Relaxed structures: I41/amd MoB(001) on Fm-3m TaN(100)

1 cell of MoB(001) on 1 of TaN(100), with [100] along [011]; the film is strained by −0.4% and −0.4% in the plane and +0.4% along its normal. The learned potential PET-MAD placed the film on the substrate, for up to three pairs of terminations. DFT then relaxed up to 6 Å on each side of the interface, with the rest of the substrate held and the rest of the film rigid, and the same atoms of each slab alone.

The interface (6 B, 6 Mo, 6 N and 6 Ta atoms), relaxed in r2SCAN+rVV10:
24
Lattice="3.1032 0 0 0 3.1032 0 0 0 38.4" pbc="T T F"
N 2.826 3.003 6.76
Ta 1.272 1.448 7.121
Ta 2.865 3.025 9.047
N 1.314 1.476 9.298
N 2.802 3.011 11.301
Ta 1.259 1.462 11.513
Ta 3.082 0.139 13.515
N 1.532 1.693 13.649
N 3.032 0.088 15.812
Ta 1.452 1.609 15.803
N 1.507 1.669 17.817
Ta 3.058 0.116 18.473
B 3.058 1.669 20.278
Mo 1.507 0.119 20.909
Mo 3.059 1.67 22.682
B 1.508 0.119 23.414
B 3.059 0.119 24.431
Mo 1.508 1.67 25.137
Mo 3.059 0.118 26.931
B 1.507 1.669 27.635
B 1.506 0.117 28.705
Mo 3.059 1.669 29.342
Mo 1.507 0.121 31.247
B 3.059 1.674 31.578

The strained slab of I41/amd MoB(001) alone (6 B and 6 Mo atoms), relaxed in r2SCAN+rVV10:
12
Lattice="3.1032 0 0 0 3.1032 0 0 0 25.6" pbc="T T F"
B 2.938 1.487 7.2
Mo 1.387 3.038 7.627
Mo 2.938 1.487 9.475
B 1.387 3.038 10.153
B 2.938 3.038 11.2
Mo 1.387 1.487 11.906
Mo 2.939 3.038 13.693
B 1.386 1.487 14.397
B 1.385 3.038 15.467
Mo 2.938 1.486 16.104
Mo 1.386 3.041 18.009
B 2.938 1.492 18.34
